Relaxed structures: R-3 Mo3Te4(01-12) on F-43m BN(110)

1 cell of Mo3Te4(01-12) on 8 of BN(110), with [01-1-1] along [001]; the film is strained by +1.5% and −0.6% in the plane and +0.3% along its normal. The learned potential PET-MAD placed the film on the substrate, for up to three pairs of terminations. DFT then relaxed up to 6 Å on each side of the interface, with the rest of the substrate held and the rest of the film rigid, and the same atoms of each slab alone.

The strained slab of R-3 Mo3Te4(01-12) alone (18 Mo and 24 Te atoms), relaxed in r2SCAN+rVV10:
42
Lattice="0 7.2211 0 -10.2122 0 0 0 0 28.8" pbc="T T F"
Te -0.235 4.57 6.659
Te -9.204 0.972 6.965
Mo -1.178 2.3 7.902
Mo -8.996 3.252 8.502
Te -3.449 3.543 8.675
Te -2.133 7.166 8.902
Mo -0.943 4.546 9.338
Mo -9.863 0.949 9.668
Te -8.584 5.53 9.937
Te -7.274 1.928 10.131
Mo -1.836 2.295 10.53
Mo -9.597 3.199 11.125
Te -5.396 4.969 11.565
Te -4.025 1.226 11.949
Te -1.602 4.654 11.97
Te -0.275 0.869 12.3
Mo -6.274 2.668 12.752
Mo -3.879 3.62 13.383
Te -8.621 3.879 13.701
Te -7.247 0.298 13.794
Mo -6.088 4.887 14.213
Mo -4.745 1.286 14.584
Te -3.582 5.871 15
Te -2.21 2.288 15.098
Mo -6.946 2.554 15.417
Mo -4.553 3.502 16.046
Te -0.331 5.359 16.419
Te -9.198 1.551 16.829
Te -6.77 4.984 16.837
Te -5.433 1.191 17.238
Mo -1.203 3.049 17.643
Mo -9.011 3.987 18.228
Te -3.556 4.256 18.629
Te -2.175 0.663 18.749
Mo -0.95 5.28 19.1
Mo -9.834 1.712 19.483
Te -8.651 6.301 19.868
Te -7.367 2.804 20.057
Mo -1.794 2.924 20.284
Mo -9.719 3.953 20.891
Te -1.757 5.261 21.74
Te -0.284 1.642 22.158
